Relaxed surfaces of MgAl18Hf3Zn2 (Pmm2)

Miller indices refer to the conventional cell with roughly a = 4.0 Å, b = 4.0 Å, c = 24.7 Å. A slab's termination, or an adsorbate's site, needn't be the most stable one. Unless it was free, the lattice is the bulk crystal's, which may come from another functional.

A (001) slab (18 Al, 3 Hf, 1 Mg and 2 Zn atoms), relaxed in r2SCAN with the first 12 atoms held:
24
Lattice="3.976 0 0 0 3.9976 0 0 0 37.762" pbc="T T F"
Mg 0 0 5.936
Al 1.988 1.999 6.334
Al 1.988 0 8.304
Al 0 1.999 8.31
Hf 0 0 10.44
Al 1.988 1.999 10.443
Al 1.988 0 12.48
Zn 0 1.999 12.476
Hf 0 0 14.491
Al 1.988 1.999 14.581
Al 1.988 0 16.706
Al 0 1.999 16.704
Al 0 0 18.846
Hf 1.988 1.999 18.914
Al 1.988 0 20.986
Zn 0 1.999 21.006
Al 1.988 1.999 22.942
Al 0 0 22.984
Al 1.988 0 25.009
Al 0 1.999 25.011
Al 0 0 27.053
Al 1.988 1.999 27.055
Al 1.988 0 29.09
Al 0 1.999 29.088

A (001) slab with H added as an adsorbate (72 Al, 1 H, 12 Hf, 4 Mg and 8 Zn atoms), relaxed in r2SCAN with the first 48 atoms held:
97
Lattice="0 7.9952 0 -7.952 -3.9976 0 0 0 37.762" pbc="T T F"
Al -3.976 -1.999 6.188
Al -5.964 0 6.186
Al -1.988 0 6.186
Al -3.976 1.999 6.188
Al 0 1.999 6.188
Al -5.964 3.998 6.186
Al -1.988 3.998 6.186
Al 0 5.996 6.188
Al -5.964 -1.999 8.224
Al -3.976 0 8.226
Al 0 0 8.226
Al -5.964 1.999 8.224
Al -1.988 1.999 8.224
Al -3.976 3.998 8.226
Al 0 3.998 8.226
Al -1.988 5.996 8.224
Al -3.976 -1.999 10.271
Al -5.964 0 10.274
Al -1.988 0 10.274
Al -3.976 1.999 10.271
Al 0 1.999 10.271
Al -5.964 3.998 10.274
Al -1.988 3.998 10.274
Al 0 5.996 10.271
Al -5.964 -1.999 12.31
Al -3.976 0 12.285
Al 0 0 12.285
Al -5.964 1.999 12.31
Al -1.988 1.999 12.31
Al -3.976 3.998 12.285
Al 0 3.998 12.285
Al -1.988 5.996 12.31
Zn -3.976 -1.999 14.251
Al -5.964 0 14.275
Al -1.988 0 14.275
Zn -3.976 1.999 14.251
Zn 0 1.999 14.251
Al -5.964 3.998 14.275
Al -1.988 3.998 14.275
Zn 0 5.996 14.251
Hf -5.964 -1.999 16.349
Hf -5.964 1.999 16.349
Hf -1.988 1.999 16.349
Hf -1.988 5.996 16.349
Al -3.976 0 16.412
Al 0 0 16.412
Al -3.976 3.998 16.412
Al 0 3.998 16.412
Al -3.975 -1.999 18.556
Al -5.963 0.001 18.553
Al -1.988 0 18.554
Al -7.951 2 18.557
Al -3.977 1.999 18.556
Al 0 1.999 18.556
Al -5.964 3.997 18.553
Al -1.987 3.998 18.554
Al -5.963 -1.998 20.686
Al -5.963 1.999 20.689
Al -1.987 1.999 20.687
Al -1.987 5.997 20.688
Hf -7.95 -3.996 20.77
Hf -7.95 0 20.768
Hf -3.977 0 20.768
Hf -3.976 3.998 20.768
Zn -7.95 -1.995 22.787
Zn -3.973 -1.997 22.787
Al -5.962 0.001 22.785
Al -1.99 0.002 22.782
Zn -3.971 1.998 22.791
Al -5.959 4 22.783
Al -1.986 3.998 22.783
Zn 0.001 5.995 22.784
Al -5.965 -2.002 24.824
Hf -7.947 0.004 24.833
Hf -3.978 0 24.838
Al -5.961 2.002 24.793
Al -1.986 1.999 24.797
Hf -7.95 3.997 24.817
Hf -3.971 3.999 24.832
Al -1.983 6 24.793
Al -1.965 0.01 26.947
Al -5.972 0.068 26.943
Al -3.948 2.005 26.941
Al -0.007 1.997 26.928
Al -5.958 3.982 26.941
Al -1.973 4.01 26.943
Al -3.922 5.997 26.928
Al -0.003 6.026 26.946
Al -5.934 -1.972 28.725
Al -5.958 2.031 28.934
Al -1.896 2.002 28.903
Al -2.015 6.06 28.945
Mg -3.926 0.11 29.249
Mg -3.882 3.937 29.23
Mg -0.05 4.098 29.245
Mg -7.886 -3.962 29.348
H -6.478 -2.561 30.171

A (001) slab with H added as an adsorbate (72 Al, 1 H, 12 Hf, 4 Mg and 8 Zn atoms), relaxed in r2SCAN with the first 48 atoms held:
97
Lattice="0 7.9952 0 -7.952 -3.9976 0 0 0 37.762" pbc="T T F"
Mg -3.976 0 5.936
Mg 0 0 5.936
Mg -3.976 3.998 5.936
Mg 0 3.998 5.936
Al -5.964 -1.999 6.334
Al -5.964 1.999 6.334
Al -1.988 1.999 6.334
Al -1.988 5.996 6.334
Al -3.976 -1.999 8.31
Al -5.964 0 8.304
Al -1.988 0 8.304
Al -3.976 1.999 8.31
Al 0 1.999 8.31
Al -5.964 3.998 8.304
Al -1.988 3.998 8.304
Al 0 5.996 8.31
Al -5.964 -1.999 10.443
Hf -3.976 0 10.44
Hf 0 0 10.44
Al -5.964 1.999 10.443
Al -1.988 1.999 10.443
Hf -3.976 3.998 10.44
Hf 0 3.998 10.44
Al -1.988 5.996 10.443
Zn -3.976 -1.999 12.476
Al -5.964 0 12.48
Al -1.988 0 12.48
Zn -3.976 1.999 12.476
Zn 0 1.999 12.476
Al -5.964 3.998 12.48
Al -1.988 3.998 12.48
Zn 0 5.996 12.476
Hf -3.976 0 14.491
Hf 0 0 14.491
Hf -3.976 3.998 14.491
Hf 0 3.998 14.491
Al -5.964 -1.999 14.581
Al -5.964 1.999 14.581
Al -1.988 1.999 14.581
Al -1.988 5.996 14.581
Al -3.976 -1.999 16.704
Al -5.964 0 16.706
Al -1.988 0 16.706
Al -3.976 1.999 16.704
Al 0 1.999 16.704
Al -5.964 3.998 16.706
Al -1.988 3.998 16.706
Al 0 5.996 16.704
Al -3.977 0.001 18.846
Al -0.001 0 18.846
Al -3.978 3.999 18.846
Al -0.002 3.997 18.845
Hf -5.965 -1.998 18.914
Hf -5.965 1.998 18.914
Hf -1.99 2 18.914
Hf -1.989 5.998 18.915
Al -5.965 -0.003 20.99
Al -1.988 0.004 20.984
Zn -3.978 1.998 21.002
Zn -0.003 1.993 21.003
Al -5.966 4.001 20.986
Al -1.986 3.995 20.988
Zn -3.975 5.996 21.002
Zn -0.004 6 21.005
Al -5.967 -1.995 22.944
Al -5.962 1.995 22.94
Al -1.985 1.994 22.949
Al -1.984 5.995 22.943
Al -7.95 -3.996 22.983
Al -3.971 -0.006 22.977
Al -3.978 4 22.978
Al -0.001 3.999 22.981
Al -7.947 -1.999 25.004
Al -5.951 0.001 24.986
Al -1.985 -0.008 25.002
Al -7.947 1.986 24.994
Al -3.966 2.001 24.994
Al -5.961 3.989 24.994
Al -1.984 3.996 24.996
Al -3.98 5.989 24.986
Al -5.949 -1.998 27.024
Al -7.939 0.004 27.016
Al -3.979 -0.011 27.022
Al -5.958 1.992 27.019
Al -1.982 1.991 27.048
Al -7.949 3.995 27.049
Al -3.97 3.991 27.022
Al -1.988 5.982 27.018
Al -7.931 1.975 29.042
Al -3.985 1.986 29.036
Al -5.926 3.99 29.039
Al -1.987 4.003 29.033
Al -7.943 -1.993 29.065
Al -3.956 -1.988 29.059
Al -5.969 -0.02 29.056
Al -1.994 -0.019 29.072
H -0.958 0.974 30.128

A (001) slab with N added as an adsorbate (72 Al, 12 Hf, 4 Mg, 1 N and 8 Zn atoms), relaxed in r2SCAN with the first 48 atoms held:
97
Lattice="0 7.9952 0 -7.952 -3.9976 0 0 0 37.762" pbc="T T F"
Al -3.976 -1.999 6.188
Al -5.964 0 6.186
Al -1.988 0 6.186
Al -3.976 1.999 6.188
Al 0 1.999 6.188
Al -5.964 3.998 6.186
Al -1.988 3.998 6.186
Al 0 5.996 6.188
Al -5.964 -1.999 8.224
Al -3.976 0 8.226
Al 0 0 8.226
Al -5.964 1.999 8.224
Al -1.988 1.999 8.224
Al -3.976 3.998 8.226
Al 0 3.998 8.226
Al -1.988 5.996 8.224
Al -3.976 -1.999 10.271
Al -5.964 0 10.274
Al -1.988 0 10.274
Al -3.976 1.999 10.271
Al 0 1.999 10.271
Al -5.964 3.998 10.274
Al -1.988 3.998 10.274
Al 0 5.996 10.271
Al -5.964 -1.999 12.31
Al -3.976 0 12.285
Al 0 0 12.285
Al -5.964 1.999 12.31
Al -1.988 1.999 12.31
Al -3.976 3.998 12.285
Al 0 3.998 12.285
Al -1.988 5.996 12.31
Zn -3.976 -1.999 14.251
Al -5.964 0 14.275
Al -1.988 0 14.275
Zn -3.976 1.999 14.251
Zn 0 1.999 14.251
Al -5.964 3.998 14.275
Al -1.988 3.998 14.275
Zn 0 5.996 14.251
Hf -5.964 -1.999 16.349
Hf -5.964 1.999 16.349
Hf -1.988 1.999 16.349
Hf -1.988 5.996 16.349
Al -3.976 0 16.412
Al 0 0 16.412
Al -3.976 3.998 16.412
Al 0 3.998 16.412
Al -3.976 -1.999 18.559
Al -5.964 0.001 18.557
Al -1.988 0.001 18.557
Al -3.976 1.999 18.56
Al 0 1.999 18.559
Al -5.964 3.997 18.557
Al -1.988 3.997 18.557
Al 0 5.996 18.559
Al -5.964 -1.999 20.69
Al -5.963 1.999 20.702
Al -1.99 1.999 20.702
Al -1.988 5.996 20.69
Hf -3.976 0 20.771
Hf 0 0 20.768
Hf -3.976 3.998 20.771
Hf 0 3.998 20.768
Zn -7.949 -1.999 22.778
Zn -3.977 -1.999 22.796
Al -5.956 -0.002 22.787
Al -1.996 -0.002 22.787
Zn -3.977 1.999 22.811
Al -5.956 4 22.787
Al -1.996 4 22.787
Zn -0.004 5.996 22.778
Al -5.977 -1.999 24.827
Hf 0 0 24.799
Al -5.963 1.999 24.83
Al -1.989 1.999 24.829
Hf 0 3.998 24.799
Al -1.975 5.996 24.827
Hf -3.976 -0.017 24.862
Hf -3.976 4.014 24.862
Al -7.934 -1.999 26.936
Al -6.018 0.002 26.929
Al -1.935 0.002 26.929
Al -6.018 3.996 26.929
Al -1.935 3.996 26.929
Al -0.019 5.996 26.935
Al -3.976 -1.999 26.968
Al -3.977 1.999 26.958
Al -6.023 1.999 28.9
Al -1.93 1.999 28.899
Al -5.936 -1.999 28.971
N -3.977 -1.999 28.952
Al -2.018 5.996 28.971
Mg -3.977 0.109 29.27
Mg -3.977 3.888 29.27
Mg -0.001 0 29.424
Mg -0.001 3.998 29.424
